Relaxed structures from a DFT study of Mo at the Σ5 (210)[001] symmetric tilt grain boundary in fcc Rh

They can include metastable forms and reference structures, such as a clean host or a free molecule. Learned potentials proposed many of the starting structures, and made any amorphous part.

A periodic cell (MoRh149), relaxed in r2SCAN with the first 25 atoms held:
150
Lattice="9.5015 -4.2492 0 0 8.4984 0 0 0 26.248" pbc="T T T"
Rh 6.651 -1.635 1.146
Rh 0.95 2.614 1.146
Rh 4.751 2.614 1.146
Rh 8.551 2.614 1.146
Rh 2.85 6.863 1.146
Rh 8.551 -3.368 1.787
Rh 2.85 0.881 1.787
Rh 6.651 0.881 1.787
Rh 0.95 5.13 1.787
Rh 4.751 5.13 1.787
Rh 8.551 -3.421 24.378
Rh 2.85 0.828 24.378
Rh 6.651 0.828 24.378
Rh 0.95 5.077 24.378
Rh 4.751 5.077 24.378
Rh 6.651 -1.704 25.025
Rh 0.95 2.545 25.025
Rh 4.751 2.545 25.025
Rh 8.551 2.545 25.025
Rh 2.85 6.794 25.025
Rh 0.95 0.021 26.214
Rh 4.751 0.021 26.214
Rh 8.551 0.021 26.214
Rh 2.85 4.27 26.214
Rh 6.651 4.27 26.214
Rh 4.751 -0.818 2.693
Rh 8.551 -0.817 2.693
Rh 2.851 3.432 2.692
Rh 6.651 3.432 2.693
Rh 0.951 7.681 2.693
Rh 6.651 -2.539 3.577
Rh 0.95 1.71 3.578
Rh 4.75 1.71 3.578
Rh 8.551 1.71 3.578
Rh 2.85 5.959 3.578
Rh 2.85 0.026 4.378
Rh 6.651 0.026 4.377
Rh 0.95 4.276 4.377
Rh 4.75 4.276 4.377
Rh 8.551 4.275 4.378
Rh 4.75 -1.678 5.247
Rh 8.551 -1.678 5.246
Rh 2.85 2.571 5.246
Rh 6.65 2.571 5.246
Rh 0.949 6.82 5.247
Rh 0.949 0.876 6.126
Rh 4.751 0.876 6.126
Rh 8.552 0.876 6.125
Rh 2.85 5.126 6.126
Rh 6.651 5.125 6.125
Rh 2.85 -0.813 6.914
Rh 6.651 -0.813 6.911
Rh 0.95 3.437 6.911
Rh 4.75 3.437 6.911
Rh 8.551 3.437 6.911
Rh 8.551 -2.51 7.794
Rh 2.85 1.739 7.794
Rh 6.652 1.739 7.794
Rh 0.949 5.988 7.796
Rh 4.752 5.988 7.796
Rh 0.949 0.035 8.664
Rh 4.751 0.035 8.664
Rh 8.551 0.035 8.664
Rh 2.85 4.287 8.662
Rh 6.651 4.285 8.664
Rh 6.652 -1.649 9.46
Rh 0.949 2.604 9.454
Rh 4.752 2.605 9.454
Rh 8.549 2.601 9.46
Rh 2.85 6.851 9.462
Rh 8.55 -3.375 10.35
Rh 2.849 0.873 10.344
Rh 6.651 0.874 10.349
Rh 0.947 5.125 10.352
Rh 4.752 5.125 10.352
Rh 2.85 3.42 11.249
Rh 4.752 -0.826 11.26
Rh 8.553 -0.826 11.254
Rh 6.649 3.423 11.254
Rh 0.948 7.673 11.26
Rh 6.647 -2.538 11.902
Rh 0.953 1.703 11.884
Rh 4.747 1.702 11.883
Rh 8.554 1.711 11.902
Rh 2.85 5.945 11.898
Rh 2.85 -0.006 13.086
Rh 6.65 -0.018 13.092
Rh 0.947 4.233 13.094
Rh 4.755 4.233 13.094
Rh 8.554 4.23 13.091
Rh 6.676 -2.626 14.271
Rh 8.524 1.624 14.271
Rh 0.937 1.657 14.263
Rh 4.762 1.659 14.262
Rh 2.85 5.934 14.261
Rh 4.745 -0.855 14.92
Rh 8.546 -0.873 14.925
Rh 2.85 3.375 14.908
Rh 6.657 3.376 14.926
Rh 0.957 7.644 14.92
Mo 2.851 0.818 15.748
Rh 8.56 -3.427 15.823
Rh 6.641 0.822 15.823
Rh 0.953 5.075 15.81
Rh 4.747 5.075 15.811
Rh 6.651 -1.703 16.701
Rh 0.969 2.536 16.696
Rh 4.73 2.536 16.696
Rh 8.551 2.546 16.701
Rh 2.85 6.818 16.692
Rh 0.96 -0.016 17.496
Rh 4.74 -0.016 17.496
Rh 8.538 -0.005 17.507
Rh 2.85 4.213 17.506
Rh 6.665 4.245 17.507
Rh 2.85 1.669 18.348
Rh 8.559 -2.563 18.371
Rh 6.644 1.686 18.371
Rh 0.952 5.931 18.365
Rh 4.748 5.931 18.365
Rh 0.95 3.374 19.247
Rh 4.751 3.374 19.247
Rh 2.85 -0.869 19.251
Rh 6.663 -0.877 19.262
Rh 8.538 3.372 19.262
Rh 0.952 0.816 20.036
Rh 4.749 0.816 20.035
Rh 8.552 0.818 20.039
Rh 2.85 5.063 20.031
Rh 6.651 5.068 20.039
Rh 4.751 -1.734 20.917
Rh 8.554 -1.736 20.919
Rh 2.85 2.52 20.939
Rh 6.648 2.513 20.919
Rh 0.95 6.764 20.917
Rh 2.85 -0.029 21.787
Rh 6.651 -0.034 21.792
Rh 0.949 4.218 21.787
Rh 4.751 4.218 21.788
Rh 8.55 4.215 21.792
Rh 6.651 -2.598 22.586
Rh 0.946 1.651 22.585
Rh 4.755 1.651 22.585
Rh 8.552 1.651 22.586
Rh 2.851 5.901 22.583
Rh 4.751 -0.871 23.474
Rh 8.553 -0.871 23.475
Rh 2.851 3.377 23.475
Rh 6.65 3.378 23.475
Rh 0.95 7.627 23.474

A periodic cell (MoRh149), relaxed in r2SCAN with the first 25 atoms held:
150
Lattice="9.5015 -4.2492 0 0 8.4984 0 0 0 26.248" pbc="T T T"
Rh 6.651 -1.635 1.146
Rh 0.95 2.614 1.146
Rh 4.751 2.614 1.146
Rh 8.551 2.614 1.146
Rh 2.85 6.863 1.146
Rh 8.551 -3.368 1.787
Rh 2.85 0.881 1.787
Rh 6.651 0.881 1.787
Rh 0.95 5.13 1.787
Rh 4.751 5.13 1.787
Rh 8.551 -3.421 24.378
Rh 2.85 0.828 24.378
Rh 6.651 0.828 24.378
Rh 0.95 5.077 24.378
Rh 4.751 5.077 24.378
Rh 6.651 -1.704 25.025
Rh 0.95 2.545 25.025
Rh 4.751 2.545 25.025
Rh 8.551 2.545 25.025
Rh 2.85 6.794 25.025
Rh 0.95 0.021 26.214
Rh 4.751 0.021 26.214
Rh 8.551 0.021 26.214
Rh 2.85 4.27 26.214
Rh 6.651 4.27 26.214
Rh 4.751 -0.817 2.693
Rh 8.553 -0.817 2.692
Rh 2.851 3.432 2.692
Rh 6.65 3.432 2.692
Rh 0.95 7.681 2.694
Rh 6.65 -2.54 3.577
Rh 0.946 1.709 3.578
Rh 4.755 1.709 3.578
Rh 8.551 1.709 3.576
Rh 2.85 5.959 3.58
Rh 2.85 0.028 4.38
Rh 6.651 0.022 4.375
Rh 0.949 4.274 4.38
Rh 4.751 4.274 4.38
Rh 8.55 4.272 4.375
Rh 8.554 -1.682 5.248
Rh 2.849 2.574 5.228
Rh 6.647 2.567 5.248
Rh 4.75 -1.68 5.25
Rh 0.949 6.818 5.251
Rh 0.952 0.872 6.127
Rh 4.749 0.872 6.128
Rh 8.552 0.874 6.124
Rh 2.85 5.119 6.132
Rh 6.651 5.123 6.124
Rh 2.85 -0.815 6.913
Rh 6.663 -0.824 6.902
Rh 0.95 3.427 6.918
Rh 4.75 3.428 6.918
Rh 8.538 3.426 6.902
Rh 8.559 -2.512 7.795
Rh 2.851 1.72 7.819
Rh 6.644 1.738 7.795
Rh 0.953 5.983 7.801
Rh 4.748 5.983 7.801
Rh 0.961 0.035 8.67
Rh 4.739 0.034 8.669
Rh 8.538 0.045 8.658
Rh 2.85 4.263 8.66
Rh 6.664 4.295 8.658
Rh 6.651 -1.653 9.463
Rh 0.97 2.586 9.469
Rh 4.73 2.585 9.469
Rh 8.551 2.596 9.463
Rh 2.85 6.867 9.472
Rh 8.56 -3.382 10.342
Rh 6.641 0.867 10.341
Mo 2.85 0.867 10.418
Rh 0.952 5.121 10.355
Rh 4.747 5.121 10.354
Rh 4.744 -0.813 11.243
Rh 8.546 -0.831 11.239
Rh 6.656 3.419 11.238
Rh 0.957 7.685 11.243
Rh 2.85 3.419 11.257
Rh 6.678 -2.574 11.898
Rh 0.938 1.706 11.907
Rh 4.763 1.707 11.907
Rh 8.523 1.675 11.897
Rh 2.851 5.986 11.909
Rh 2.851 -0.004 13.086
Rh 6.65 -0.016 13.085
Rh 0.946 4.237 13.084
Rh 4.757 4.237 13.084
Rh 8.554 4.233 13.085
Rh 6.648 -2.588 14.268
Rh 0.95 1.653 14.286
Rh 4.748 1.653 14.286
Rh 8.552 1.661 14.268
Rh 2.849 5.893 14.271
Rh 4.752 -0.868 14.903
Rh 8.553 -0.868 14.911
Rh 2.851 3.378 14.915
Rh 6.65 3.381 14.911
Rh 0.95 7.631 14.903
Rh 8.549 -3.42 15.817
Rh 2.849 0.828 15.821
Rh 6.651 0.829 15.817
Rh 0.947 5.08 15.813
Rh 4.752 5.08 15.813
Rh 6.652 -1.697 16.704
Rh 0.948 2.556 16.71
Rh 4.751 2.555 16.71
Rh 8.549 2.552 16.704
Rh 2.85 6.802 16.701
Rh 0.949 -0.015 17.501
Rh 4.751 -0.015 17.501
Rh 8.551 -0.014 17.502
Rh 2.85 4.237 17.503
Rh 6.651 4.235 17.501
Rh 8.55 -2.561 18.373
Rh 2.85 1.689 18.373
Rh 6.651 1.688 18.373
Rh 0.949 5.937 18.37
Rh 4.751 5.937 18.37
Rh 2.85 -0.867 19.25
Rh 6.651 -0.866 19.253
Rh 0.95 3.383 19.254
Rh 4.75 3.383 19.254
Rh 8.551 3.383 19.253
Rh 0.95 0.82 20.037
Rh 4.751 0.82 20.037
Rh 8.552 0.821 20.038
Rh 2.85 5.071 20.037
Rh 6.65 5.07 20.037
Rh 4.751 -1.731 20.92
Rh 8.552 -1.732 20.921
Rh 2.85 2.517 20.921
Rh 6.65 2.517 20.921
Rh 0.95 6.767 20.92
Rh 2.85 -0.031 21.79
Rh 6.651 -0.031 21.79
Rh 0.95 4.219 21.791
Rh 4.75 4.219 21.79
Rh 8.551 4.219 21.79
Rh 6.651 -2.596 22.585
Rh 0.951 1.652 22.584
Rh 4.751 1.652 22.584
Rh 8.552 1.653 22.585
Rh 2.851 5.902 22.585
Rh 4.751 -0.871 23.475
Rh 8.552 -0.871 23.475
Rh 2.851 3.378 23.475
Rh 6.651 3.378 23.475
Rh 0.95 7.627 23.474

A periodic cell (MoRh149), relaxed in r2SCAN with the first 25 atoms held:
150
Lattice="9.5015 -4.2492 0 0 8.4984 0 0 0 26.248" pbc="T T T"
Rh 6.651 -1.635 1.146
Rh 0.95 2.614 1.146
Rh 4.751 2.614 1.146
Rh 8.551 2.614 1.146
Rh 2.85 6.863 1.146
Rh 8.551 -3.368 1.787
Rh 2.85 0.881 1.787
Rh 6.651 0.881 1.787
Rh 0.95 5.13 1.787
Rh 4.751 5.13 1.787
Rh 8.551 -3.421 24.378
Rh 2.85 0.828 24.378
Rh 6.651 0.828 24.378
Rh 0.95 5.077 24.378
Rh 4.751 5.077 24.378
Rh 6.651 -1.704 25.025
Rh 0.95 2.545 25.025
Rh 4.751 2.545 25.025
Rh 8.551 2.545 25.025
Rh 2.85 6.794 25.025
Rh 0.95 0.021 26.214
Rh 4.751 0.021 26.214
Rh 8.551 0.021 26.214
Rh 2.85 4.27 26.214
Rh 6.651 4.27 26.214
Rh 4.751 -0.818 2.693
Rh 8.552 -0.818 2.693
Rh 2.85 3.431 2.693
Rh 6.652 3.431 2.693
Rh 0.95 7.679 2.694
Rh 6.651 -2.539 3.577
Rh 0.95 1.708 3.577
Rh 4.751 1.71 3.577
Rh 8.552 1.708 3.579
Rh 2.849 5.958 3.579
Rh 2.85 0.025 4.378
Rh 6.651 0.025 4.377
Rh 0.95 4.272 4.383
Rh 4.75 4.275 4.377
Rh 8.551 4.274 4.378
Rh 4.75 -1.679 5.246
Rh 8.55 -1.68 5.247
Rh 2.85 2.57 5.247
Rh 6.651 2.569 5.247
Rh 0.949 6.819 5.248
Rh 0.95 0.875 6.127
Rh 4.751 0.875 6.123
Rh 8.552 0.874 6.127
Rh 2.85 5.124 6.127
Rh 6.651 5.125 6.123
Rh 2.849 -0.814 6.913
Rh 6.65 -0.813 6.913
Rh 0.95 3.434 6.917
Rh 4.752 3.436 6.913
Rh 8.552 3.435 6.913
Rh 8.551 -2.512 7.797
Rh 2.851 1.737 7.797
Rh 6.653 1.737 7.793
Rh 0.951 5.988 7.797
Rh 4.75 5.987 7.793
Rh 0.95 0.039 8.67
Rh 4.751 0.033 8.657
Rh 8.551 0.034 8.669
Rh 2.85 4.284 8.668
Rh 6.65 4.282 8.657
Rh 6.653 -1.65 9.457
Rh 0.95 2.606 9.45
Rh 4.748 2.599 9.457
Rh 8.554 2.601 9.462
Rh 2.848 6.85 9.462
Rh 6.649 0.873 10.342
Rh 4.752 5.123 10.342
Rh 8.541 -3.377 10.351
Rh 2.86 0.872 10.351
Rh 0.95 5.116 10.358
Rh 4.755 -0.829 11.243
Rh 6.647 3.42 11.242
Rh 8.552 -0.833 11.262
Rh 2.851 3.416 11.261
Rh 0.95 7.664 11.254
Rh 6.645 -2.544 11.895
Rh 0.95 1.683 11.933
Rh 4.756 1.705 11.895
Rh 8.54 1.698 11.897
Rh 2.861 5.947 11.897
Rh 2.879 -0.033 13.105
Rh 6.646 -0.015 13.088
Rh 0.951 4.25 13.094
Rh 4.759 4.234 13.089
Rh 8.524 4.216 13.105
Rh 6.642 -2.596 14.263
Mo 0.95 1.664 14.261
Rh 4.758 1.653 14.262
Rh 8.543 1.651 14.275
Rh 2.858 5.9 14.274
Rh 4.76 -0.864 14.924
Rh 8.569 -0.883 14.874
Rh 2.834 3.366 14.875
Rh 6.643 3.385 14.925
Rh 0.951 7.642 14.871
Rh 8.573 -3.416 15.768
Rh 2.828 0.833 15.768
Rh 6.639 0.849 15.83
Rh 0.95 5.055 15.82
Rh 4.762 5.099 15.83
Rh 6.663 -1.702 16.699
Rh 0.949 2.546 16.686
Rh 4.739 2.548 16.698
Rh 8.552 2.554 16.701
Rh 2.85 6.803 16.701
Rh 0.95 -0.013 17.493
Rh 4.769 -0.024 17.522
Rh 8.547 -0.02 17.498
Rh 2.855 4.229 17.498
Rh 6.632 4.225 17.523
Rh 8.552 -2.565 18.366
Rh 2.849 1.684 18.366
Rh 6.652 1.689 18.375
Rh 0.95 5.936 18.365
Rh 4.75 5.938 18.375
Rh 2.848 -0.864 19.247
Rh 8.553 3.385 19.247
Rh 6.656 -0.871 19.251
Rh 0.95 3.388 19.266
Rh 4.745 3.378 19.251
Rh 0.95 0.825 20.032
Rh 4.751 0.819 20.04
Rh 8.552 0.822 20.035
Rh 2.851 5.071 20.035
Rh 6.651 5.068 20.04
Rh 4.751 -1.731 20.921
Rh 8.547 -1.731 20.918
Rh 2.855 2.518 20.918
Rh 6.651 2.518 20.922
Rh 0.95 6.768 20.919
Rh 2.85 -0.028 21.788
Rh 6.652 -0.03 21.791
Rh 0.95 4.219 21.789
Rh 4.75 4.219 21.791
Rh 8.551 4.221 21.788
Rh 6.65 -2.597 22.586
Rh 0.951 1.651 22.584
Rh 4.752 1.652 22.587
Rh 8.553 1.654 22.584
Rh 2.85 5.903 22.584
Rh 4.751 -0.87 23.476
Rh 8.552 -0.872 23.473
Rh 2.851 3.377 23.473
Rh 6.651 3.379 23.475
Rh 0.95 7.628 23.473

A periodic cell (MoRh149), relaxed in r2SCAN with the first 25 atoms held:
150
Lattice="9.5015 -4.2492 0 0 8.4984 0 0 0 26.248" pbc="T T T"
Rh 6.651 -1.635 1.146
Rh 0.95 2.614 1.146
Rh 4.751 2.614 1.146
Rh 8.551 2.614 1.146
Rh 2.85 6.863 1.146
Rh 8.551 -3.368 1.787
Rh 2.85 0.881 1.787
Rh 6.651 0.881 1.787
Rh 0.95 5.13 1.787
Rh 4.751 5.13 1.787
Rh 8.551 -3.421 24.378
Rh 2.85 0.828 24.378
Rh 6.651 0.828 24.378
Rh 0.95 5.077 24.378
Rh 4.751 5.077 24.378
Rh 6.651 -1.704 25.025
Rh 0.95 2.545 25.025
Rh 4.751 2.545 25.025
Rh 8.551 2.545 25.025
Rh 2.85 6.794 25.025
Rh 0.95 0.021 26.214
Rh 4.751 0.021 26.214
Rh 8.551 0.021 26.214
Rh 2.85 4.27 26.214
Rh 6.651 4.27 26.214
Rh 4.751 -0.817 2.692
Rh 8.551 -0.819 2.695
Rh 2.851 3.43 2.694
Rh 6.651 3.432 2.692
Rh 0.95 7.681 2.694
Rh 6.65 -2.54 3.576
Rh 0.95 1.708 3.578
Rh 4.751 1.709 3.576
Rh 8.552 1.71 3.578
Rh 2.849 5.96 3.578
Rh 2.85 0.027 4.379
Rh 6.651 0.026 4.375
Rh 0.95 4.274 4.378
Rh 4.75 4.275 4.376
Rh 8.551 4.276 4.379
Rh 4.75 -1.679 5.246
Rh 8.546 -1.679 5.25
Rh 2.854 2.57 5.25
Rh 6.65 2.571 5.246
Rh 0.949 6.82 5.248
Rh 0.95 0.878 6.131
Rh 4.751 0.872 6.123
Rh 8.552 0.876 6.128
Rh 2.85 5.125 6.127
Rh 6.65 5.121 6.123
Rh 2.848 -0.812 6.917
Rh 6.655 -0.819 6.913
Rh 0.95 3.439 6.9
Rh 4.745 3.43 6.913
Rh 8.553 3.437 6.917
Rh 8.552 -2.517 7.8
Rh 2.85 1.732 7.801
Rh 6.652 1.738 7.791
Rh 0.95 5.985 7.801
Rh 4.75 5.987 7.791
Rh 4.769 0.023 8.642
Rh 6.632 4.272 8.642
Rh 0.95 0.034 8.673
Rh 8.547 0.028 8.666
Rh 2.854 4.277 8.666
Rh 6.663 -1.655 9.465
Rh 0.95 2.594 9.477
Rh 4.738 2.594 9.466
Rh 8.551 2.6 9.463
Rh 2.85 6.85 9.463
Rh 6.638 0.892 10.334
Rh 0.949 5.099 10.345
Rh 4.763 5.142 10.333
Rh 8.573 -3.374 10.4
Rh 2.827 0.875 10.399
Rh 4.758 -0.825 11.24
Rh 6.642 3.424 11.24
Rh 8.567 -0.844 11.289
Rh 2.834 3.405 11.288
Rh 0.95 7.68 11.293
Rh 6.64 -2.548 11.907
Mo 0.95 1.713 11.904
Rh 4.761 1.701 11.906
Rh 8.542 1.696 11.894
Rh 2.86 5.945 11.894
Rh 2.877 -0.035 13.074
Rh 6.643 -0.015 13.088
Rh 0.95 4.25 13.081
Rh 4.759 4.234 13.087
Rh 8.525 4.213 13.074
Rh 0.949 1.639 14.233
Rh 6.645 -2.595 14.275
Rh 8.539 1.649 14.271
Rh 4.754 1.655 14.274
Rh 2.86 5.899 14.271
Rh 4.756 -0.87 14.92
Rh 8.551 -0.874 14.903
Rh 2.851 3.375 14.903
Rh 6.646 3.379 14.921
Rh 0.95 7.625 14.908
Rh 8.541 -3.422 15.813
Rh 2.859 0.827 15.814
Rh 6.648 0.828 15.823
Rh 0.949 5.072 15.806
Rh 4.751 5.078 15.823
Rh 6.653 -1.698 16.706
Rh 0.949 2.557 16.712
Rh 4.747 2.551 16.706
Rh 8.553 2.553 16.702
Rh 2.847 6.802 16.702
Rh 0.95 -0.011 17.495
Rh 4.751 -0.017 17.508
Rh 8.551 -0.015 17.497
Rh 2.85 4.234 17.497
Rh 6.65 4.233 17.507
Rh 8.551 -2.562 18.369
Rh 2.85 1.687 18.369
Rh 6.651 1.687 18.373
Rh 0.949 5.937 18.369
Rh 4.749 5.936 18.373
Rh 0.949 3.381 19.248
Rh 2.849 -0.867 19.251
Rh 6.649 -0.866 19.251
Rh 4.751 3.383 19.251
Rh 8.551 3.382 19.251
Rh 0.95 0.82 20.035
Rh 4.75 0.82 20.039
Rh 8.551 0.819 20.035
Rh 2.85 5.069 20.035
Rh 6.651 5.069 20.039
Rh 4.75 -1.733 20.921
Rh 8.551 -1.733 20.92
Rh 2.851 2.516 20.92
Rh 6.651 2.516 20.92
Rh 0.95 6.766 20.919
Rh 2.85 -0.031 21.789
Rh 6.651 -0.031 21.79
Rh 0.95 4.216 21.784
Rh 4.75 4.218 21.79
Rh 8.551 4.218 21.789
Rh 6.651 -2.597 22.585
Rh 0.95 1.651 22.585
Rh 4.751 1.652 22.585
Rh 8.552 1.651 22.584
Rh 2.85 5.901 22.584
Rh 4.751 -0.871 23.474
Rh 8.552 -0.871 23.474
Rh 2.85 3.378 23.474
Rh 6.652 3.378 23.474
Rh 0.95 7.626 23.473

A periodic cell (MoRh149), relaxed in r2SCAN with the first 25 atoms held:
150
Lattice="9.5015 -4.2492 0 0 8.4984 0 0 0 26.248" pbc="T T T"
Rh 6.651 -1.635 1.146
Rh 0.95 2.614 1.146
Rh 4.751 2.614 1.146
Rh 8.551 2.614 1.146
Rh 2.85 6.863 1.146
Rh 8.551 -3.368 1.787
Rh 2.85 0.881 1.787
Rh 6.651 0.881 1.787
Rh 0.95 5.13 1.787
Rh 4.751 5.13 1.787
Rh 8.551 -3.421 24.378
Rh 2.85 0.828 24.378
Rh 6.651 0.828 24.378
Rh 0.95 5.077 24.378
Rh 4.751 5.077 24.378
Rh 6.651 -1.704 25.025
Rh 0.95 2.545 25.025
Rh 4.751 2.545 25.025
Rh 8.551 2.545 25.025
Rh 2.85 6.794 25.025
Rh 0.95 0.021 26.214
Rh 4.751 0.021 26.214
Rh 8.551 0.021 26.214
Rh 2.85 4.27 26.214
Rh 6.651 4.27 26.214
Rh 4.751 -0.818 2.693
Rh 8.551 -0.818 2.693
Rh 2.851 3.432 2.692
Rh 6.652 3.431 2.694
Rh 0.95 7.68 2.694
Rh 6.651 -2.54 3.578
Rh 0.95 1.71 3.578
Rh 4.751 1.71 3.578
Rh 8.551 1.709 3.58
Rh 2.85 5.959 3.578
Rh 2.85 0.026 4.378
Rh 6.65 0.025 4.378
Rh 0.95 4.275 4.378
Rh 4.751 4.275 4.378
Rh 8.551 4.275 4.378
Rh 4.751 -1.679 5.246
Rh 8.551 -1.678 5.246
Rh 2.849 2.571 5.245
Rh 6.65 2.57 5.249
Rh 0.949 6.819 5.249
Rh 0.951 0.875 6.125
Rh 4.751 0.875 6.126
Rh 8.551 0.875 6.128
Rh 2.85 5.125 6.127
Rh 6.65 5.124 6.125
Rh 2.851 -0.813 6.911
Rh 6.652 -0.814 6.914
Rh 0.949 3.435 6.914
Rh 4.749 3.436 6.911
Rh 8.551 3.436 6.913
Rh 8.552 -2.511 7.794
Rh 2.852 1.737 7.794
Rh 6.652 1.738 7.797
Rh 0.95 5.987 7.797
Rh 4.75 5.986 7.794
Rh 0.95 0.035 8.662
Rh 4.754 0.034 8.664
Rh 8.552 0.034 8.671
Rh 2.847 4.283 8.663
Rh 6.651 4.285 8.662
Rh 6.652 -1.647 9.461
Rh 0.949 2.602 9.461
Rh 4.752 2.598 9.455
Rh 8.551 2.598 9.46
Rh 2.849 6.847 9.455
Rh 8.551 -3.374 10.345
Rh 2.852 0.87 10.345
Rh 4.749 5.12 10.346
Rh 6.651 0.874 10.357
Rh 0.949 5.123 10.358
Rh 4.763 -0.825 11.251
Rh 8.551 -0.823 11.283
Rh 2.838 3.425 11.251
Rh 6.648 3.419 11.255
Rh 0.953 7.668 11.255
Rh 6.643 -2.563 11.889
Rh 0.958 1.688 11.889
Rh 4.742 1.71 11.897
Rh 8.551 1.722 11.906
Rh 2.859 5.96 11.897
Rh 2.87 -0.032 13.063
Rh 6.662 -0.037 13.131
Rh 0.94 4.213 13.131
Rh 4.732 4.216 13.063
Rh 8.552 4.296 13.071
Rh 6.67 -2.572 14.264
Rh 4.743 1.648 14.268
Rh 0.929 1.677 14.264
Rh 8.55 1.652 14.27
Rh 2.857 5.897 14.268
Rh 4.742 -0.872 14.909
Mo 8.551 -0.862 14.879
Rh 2.86 3.377 14.909
Rh 6.649 3.385 14.902
Rh 0.953 7.634 14.902
Rh 8.551 -3.421 15.824
Rh 2.847 0.833 15.818
Rh 6.654 0.808 15.8
Rh 0.946 5.057 15.8
Rh 4.753 5.082 15.819
Rh 6.656 -1.702 16.703
Rh 0.944 2.547 16.703
Rh 8.551 2.528 16.698
Rh 4.737 2.563 16.703
Rh 2.863 6.813 16.703
Rh 0.951 -0.024 17.496
Rh 4.755 -0.018 17.503
Rh 8.551 -0.034 17.454
Rh 2.846 4.231 17.503
Rh 6.65 4.225 17.496
Rh 8.551 -2.569 18.371
Rh 2.863 1.677 18.383
Rh 6.653 1.676 18.363
Rh 0.948 5.926 18.363
Rh 4.737 5.926 18.384
Rh 6.658 -0.869 19.244
Rh 0.943 3.381 19.244
Rh 8.551 3.373 19.248
Rh 2.849 -0.871 19.253
Rh 4.752 3.378 19.253
Rh 0.949 0.818 20.033
Rh 4.756 0.815 20.036
Rh 2.845 5.064 20.036
Rh 6.652 5.067 20.033
Rh 8.551 0.823 20.059
Rh 4.752 -1.735 20.921
Rh 8.551 -1.731 20.917
Rh 2.849 2.514 20.921
Rh 6.651 2.515 20.919
Rh 0.95 6.764 20.92
Rh 2.851 -0.032 21.789
Rh 6.649 -0.031 21.787
Rh 0.951 4.218 21.787
Rh 4.75 4.217 21.789
Rh 8.551 4.218 21.788
Rh 6.651 -2.597 22.584
Rh 0.951 1.652 22.584
Rh 4.752 1.651 22.584
Rh 8.552 1.654 22.591
Rh 2.849 5.901 22.585
Rh 4.751 -0.872 23.475
Rh 8.552 -0.872 23.475
Rh 2.851 3.377 23.475
Rh 6.65 3.379 23.475
Rh 0.951 7.628 23.476
